Relaxed surfaces of Ge3Te2O12 (R-3)

Miller indices refer to the conventional cell with roughly a = 4.8 Å, c = 25.7 Å. A slab's termination, or an adsorbate's site, needn't be the most stable one. Unless it was free, the lattice is the bulk crystal's, which may come from another functional.

A (10-11) slab (9 Ge, 36 O and 6 Te atoms), relaxed in r2SCAN:
51
Lattice="4.8548 0 0 -2.4274 8.6999 0 0 0 28.5292" pbc="T T F"
O 1.501 4.439 6.124
Te 0.93 4.937 7.717
O 1.659 6.632 8.086
O -0.781 4.944 8.208
O 1.723 3.839 9.041
O 3.472 0.381 9.32
Ge 2.143 7.723 9.374
O -1.01 7.583 9.467
O -0.791 2.955 10.349
Ge 2.632 3.93 10.515
Ge -0.118 8.633 10.63
O 0.862 1.034 10.671
O 1.447 7.319 11.035
O 3.169 5.471 11.143
O 1.619 3.282 11.778
Te 0.066 2.235 11.875
O 3.223 1.004 12.028
O -0.842 7.765 12.273
Te 2.408 6.478 12.573
O 0.826 5.561 12.836
O -0.73 3.42 13.051
Ge 2.429 0.203 13.512
O 0.856 1.249 13.502
O 1.606 7.951 13.793
O -1.533 5.738 13.987
Ge 0 4.689 14.265
O 1.533 3.639 14.542
O 3.249 1.426 14.736
Ge -0.002 0.474 15.017
O -0.856 8.128 15.027
O 0.73 5.957 15.478
O -0.826 3.816 15.694
Te 2.447 2.899 15.956
O 0.842 1.612 16.256
O 1.632 8.373 16.501
Te -0.066 7.142 16.654
O -1.619 6.095 16.751
O 1.685 3.906 17.386
O 3.407 2.058 17.495
Ge 0.118 0.744 17.899
O -0.862 8.344 17.859
Ge 2.223 5.447 18.014
O 0.791 6.422 18.18
O 1.01 1.794 19.062
O 3.81 0.297 19.209
Ge 2.711 1.654 19.155
O 3.132 5.538 19.488
O 0.781 4.433 20.321
O 3.196 2.745 20.443
Te -0.93 4.44 20.812
O 3.353 4.938 22.406

A (01-18) slab (15 Ge, 60 O and 10 Te atoms), relaxed in r2SCAN with the first 34 atoms held:
85
Lattice="4.8548 0 0 0 14.1218 0 0 0 27.0499" pbc="T T F"
Te 0 6.022 11.267
O 4.123 0.806 11.446
O 0.888 4.414 11.399
Ge 0 9.66 11.408
O 0.763 11.384 11.382
O 4.008 7.97 11.454
O 3.274 10.26 12.243
O 3.159 3.302 12.251
O 1.664 6.846 12.315
Ge 2.427 8.569 12.289
O 1.54 13.816 12.297
Te 2.427 12.208 12.43
O 0.817 9.211 13.046
Ge 0 0.385 13.127
O 4.046 12.81 13.068
O 0.809 2.082 13.186
O 4.038 5.681 13.207
Te 2.427 2.684 13.823
O 3.191 8.046 13.938
O 3.315 1.076 13.956
O 1.581 4.632 14.01
Ge 2.427 6.322 13.965
O 1.696 11.589 14.002
Ge 0 5.231 14.845
O 0.847 6.922 14.799
O 0.731 14.086 14.807
O 4.092 3.508 14.871
O 3.967 10.478 14.854
Te 0 8.87 14.986
O 3.245 5.873 15.603
O 1.619 9.472 15.624
Ge 2.427 11.169 15.683
O 3.236 12.866 15.742
O 1.61 2.343 15.763
O 1.943 5.314 6.023
O 3.013 2.676 6.74
O 1.958 13.786 7.001
Te 2.771 4.474 7.337
O 4.42 5.406 7.499
Ge 2.225 1.282 7.573
O 0.76 8.407 7.707
O 0.642 1.845 8.054
O 3.789 12.123 8.166
Ge 4.686 7.047 8.261
O 3.06 7.518 8.605
Ge 2.296 12.923 8.608
Te 2.317 9.346 8.683
O 1.323 11.372 8.74
O 3.249 0.621 8.894
O 1.788 4.31 8.861
O 0.773 13.636 9.563
O 3.899 3.049 9.664
O 0.759 6.632 9.696
Ge 4.695 11.901 9.695
Te 4.835 1.392 9.846
O 4.154 10.026 9.769
O 1.579 2.077 10.513
Ge 2.443 3.674 10.616
O 3.269 5.435 10.557
O 1.612 8.959 10.572
O 3.113 12.435 10.551
Te 0.024 13.431 16.393
Ge 0.027 2.935 16.54
O 0.749 4.79 16.478
O 4.115 8.208 16.545
O 0.941 11.817 16.551
O 3.955 1.363 16.67
O 1.581 0.152 17.356
O 3.141 10.617 17.364
O 3.304 3.656 17.455
Te 2.455 5.457 17.455
Ge 2.375 1.893 17.58
O 1.549 7.091 17.737
O 0.888 2.757 18.116
Ge 4.791 7.866 18.165
O 4.239 13.165 18.185
O 4.004 6.128 18.281
O 0.859 9.396 18.719
Ge 2.623 13.607 18.746
Te 2.543 10.183 19.049
O 2.827 1.177 19.198
O 3.465 8.431 19.225
O 1.752 4.67 19.419
O 1.955 12.254 19.564
O 1.023 5.428 20.053

A (01-18) slab (15 Ge, 60 O and 10 Te atoms), relaxed in r2SCAN with the first 34 atoms held:
85
Lattice="4.8548 0 0 0 14.1218 0 0 0 27.0499" pbc="T T F"
Te 0 6.022 11.267
O 4.123 0.806 11.446
O 0.888 4.414 11.399
Ge 0 9.66 11.408
O 0.763 11.384 11.382
O 4.008 7.97 11.454
O 3.274 10.26 12.243
O 3.159 3.302 12.251
O 1.664 6.846 12.315
Ge 2.427 8.569 12.289
O 1.54 13.816 12.297
Te 2.427 12.208 12.43
O 0.817 9.211 13.046
Ge 0 0.385 13.127
O 4.046 12.81 13.068
O 0.809 2.082 13.186
O 4.038 5.681 13.207
Te 2.427 2.684 13.823
O 3.191 8.046 13.938
O 3.315 1.076 13.956
O 1.581 4.632 14.01
Ge 2.427 6.322 13.965
O 1.696 11.589 14.002
Ge 0 5.231 14.845
O 0.847 6.922 14.799
O 0.731 14.086 14.807
O 4.092 3.508 14.871
O 3.967 10.478 14.854
Te 0 8.87 14.986
O 3.245 5.873 15.603
O 1.619 9.472 15.624
Ge 2.427 11.169 15.683
O 3.236 12.866 15.742
O 1.61 2.343 15.763
O 1.944 5.318 6.023
O 3.012 2.679 6.74
O 1.957 13.789 6.999
Te 2.77 4.477 7.337
O 4.421 5.406 7.499
Ge 2.224 1.286 7.573
O 0.759 8.407 7.708
O 0.641 1.845 8.054
O 3.787 12.125 8.167
Ge 4.685 7.047 8.262
O 3.058 7.517 8.603
Ge 2.292 12.924 8.603
Te 2.316 9.346 8.683
O 1.321 11.373 8.739
O 3.248 0.622 8.894
O 1.787 4.31 8.86
O 0.772 13.637 9.563
O 3.898 3.05 9.663
O 0.76 6.633 9.696
Ge 4.693 11.902 9.696
Te 4.834 1.393 9.846
O 4.154 10.026 9.769
O 1.579 2.077 10.513
Ge 2.443 3.675 10.617
O 3.27 5.435 10.555
O 1.612 8.959 10.572
O 3.113 12.435 10.555
Te 0.024 13.435 16.395
Ge 0.029 2.935 16.545
O 0.751 4.79 16.476
O 4.115 8.214 16.546
O 0.94 11.819 16.549
O 3.954 1.361 16.672
O 1.579 0.15 17.358
O 3.142 10.617 17.362
O 3.307 3.656 17.458
Te 2.455 5.458 17.46
Ge 2.374 1.895 17.584
O 1.555 7.102 17.721
O 0.891 2.759 18.115
Ge 4.796 7.861 18.163
O 4.236 13.158 18.185
O 4.015 6.129 18.268
O 0.858 9.398 18.728
Ge 2.621 13.604 18.746
Te 2.545 10.181 19.046
O 2.827 1.172 19.201
O 3.467 8.43 19.223
O 1.78 4.714 19.443
O 1.953 12.248 19.563
O 1.081 5.497 20.087

A (01-15) slab (12 Ge, 48 O and 8 Te atoms), relaxed in r2SCAN:
68
Lattice="4.8548 0 0 2.4274 11.0827 0 0 0 27.0818" pbc="T T F"
O 3.428 7.211 6.539
O 0.913 1.173 7.532
O 3.978 9.728 7.593
O 3.639 2.822 7.775
O 1.074 3.833 7.895
O 5.969 6.498 8.177
Te 2.836 7.257 8.195
Ge 2.646 10.718 8.227
O 6.592 8.938 8.308
Te 2.07 2.317 8.419
O 3.419 0.174 8.576
O 3.49 5.534 8.849
Ge 5.193 5.084 8.867
Ge 5.03 9.669 9.046
O 4.185 8.025 9.533
O 3.319 10.531 9.91
O 1.677 2.042 10.171
O 5.674 4.599 10.467
O 5.679 9.6 10.827
O 6.406 7.113 10.851
O 3.961 1.115 11.234
Ge 4.894 7.954 11.335
O 3.317 3.619 11.487
O 4.005 6.268 11.739
Te 2.473 10.672 11.719
Ge 2.469 1.992 11.955
O 3.316 8.711 11.978
Te 4.858 4.409 12.156
O 1.636 0.355 12.267
Ge 2.426 7.067 12.403
O 0.925 2.868 12.555
O 1.664 5.418 12.947
O 5.646 7.899 13.104
O 6.546 10.41 13.383
O 3.163 2.02 13.699
O 4.063 4.532 13.977
O 3.191 7.013 14.134
O 3.93 9.562 14.527
Ge 2.428 5.364 14.678
O 0.791 0.993 14.815
Te 4.852 8.022 14.926
O 1.539 3.72 15.104
Ge 2.386 10.439 15.127
O 5.704 6.163 15.343
Te 2.382 1.759 15.363
O 6.392 8.812 15.595
Ge 4.815 4.477 15.746
O 3.321 0.233 15.848
O 3.304 5.318 16.231
O 4.03 2.831 16.254
O 4.036 7.832 16.615
O 3.178 10.389 16.911
O 1.536 1.9 17.172
O 5.525 4.406 17.549
Ge 4.68 2.762 18.035
O 6.22 6.897 18.232
Ge 4.517 7.347 18.214
O 3.863 1.174 18.506
Te 2.785 10.114 18.663
O 3.118 3.493 18.774
Ge 2.209 1.713 18.854
Te 2.018 5.174 18.887
O 3.741 5.933 18.905
O 3.781 8.598 19.187
O 6.071 9.609 19.307
O 1.515 0.175 19.55
O 0.877 2.703 19.488
O 1.427 5.22 20.543

A (01-12) slab (18 Ge, 72 O and 12 Te atoms), relaxed in r2SCAN with the first 44 atoms held:
102
Lattice="4.8548 0 0 0 18.0643 0 0 0 26.2505" pbc="T T F"
O 3.967 0.867 10.834
O 1.664 5.468 10.797
O 3.967 9.9 10.834
O 1.664 14.501 10.797
Ge 2.427 1.907 11.127
Ge 2.427 10.939 11.127
O 0.888 2.946 11.419
O 0.888 11.978 11.419
O 3.191 7.377 11.456
O 3.191 16.409 11.456
Te 0 8.65 11.854
Te 0 17.682 11.854
O 1.619 0.474 12.039
O 1.619 9.506 12.039
O 4.038 5.013 12.192
O 4.038 14.045 12.192
Ge 2.427 5.971 12.454
Ge 2.427 15.003 12.454
O 3.159 2.511 12.75
O 0.847 6.938 12.802
O 3.159 11.543 12.75
O 0.847 15.97 12.802
O 1.581 4.603 13.449
O 1.581 13.635 13.449
O 4.123 9.029 13.5
O 4.123 18.062 13.5
Ge 0 5.57 13.797
Ge 0 14.602 13.797
O 3.245 6.527 14.059
O 3.245 15.56 14.059
O 0.809 2.034 14.212
O 0.809 11.066 14.212
Te 2.427 2.891 14.397
Te 2.427 11.923 14.397
O 4.092 4.164 14.794
O 1.54 8.595 14.831
O 4.092 13.196 14.794
O 1.54 17.627 14.831
Ge 0 0.602 15.124
Ge 0 9.634 15.124
O 3.315 1.641 15.416
O 3.315 10.673 15.416
O 0.763 6.072 15.453
O 0.763 15.104 15.453
O 4.128 15.091 6.917
O 1.082 2.489 7.004
O 2.874 12.306 7.287
O 0.64 17.836 7.32
O 0.957 9.335 7.366
Te 2.128 0.906 7.753
Te 2.629 10.278 7.829
O 0.124 2.993 7.867
Ge 3.849 13.642 7.851
Ge 4.839 16.345 8.097
O 1.532 6.685 8.203
O 1.45 15.395 8.342
Ge 0.406 7.998 8.482
O 3.522 8.174 8.584
O 0.884 3.945 8.706
O 0.419 12.86 8.664
O 3.325 17.125 8.731
O 1.799 10.456 9.443
O 1.671 1.305 9.471
O 4.037 5.73 9.461
O 3.814 14.683 9.457
Ge 2.574 6.737 9.702
Ge 2.308 16.018 9.791
O 3.292 3.248 10.13
O 0.875 7.945 10.203
O 3.281 12.321 10.233
O 0.708 16.872 10.185
Te 4.833 4.232 10.427
Te 0.011 13.278 10.504
Te 2.416 16.327 15.747
Te 2.45 7.309 15.824
O 1.552 3.596 16.047
O 4.001 17.284 16.017
O 3.99 8.292 16.121
O 1.72 12.733 16.065
Ge 4.708 4.804 16.549
Ge 0.119 13.587 16.46
O 0.628 1.085 16.807
O 3.246 5.811 16.79
O 0.757 10.236 16.78
O 3.468 14.922 16.793
O 1.544 7.596 17.544
O 3.957 12.48 17.52
O 2.008 16.745 17.586
O 3.76 3.367 17.667
Ge 2.022 3.542 17.768
O 0.977 14.21 17.908
O 0.895 4.855 18.047
Ge 2.444 13.26 18.154
Te 4.653 1.262 18.421
O 2.304 8.548 18.384
Ge 3.434 15.963 18.399
Te 0.3 10.635 18.498
O 1.47 2.205 18.884
O 1.787 11.769 18.93
O 4.409 17.299 18.963
O 1.346 9.051 19.246
O 3.154 14.514 19.333
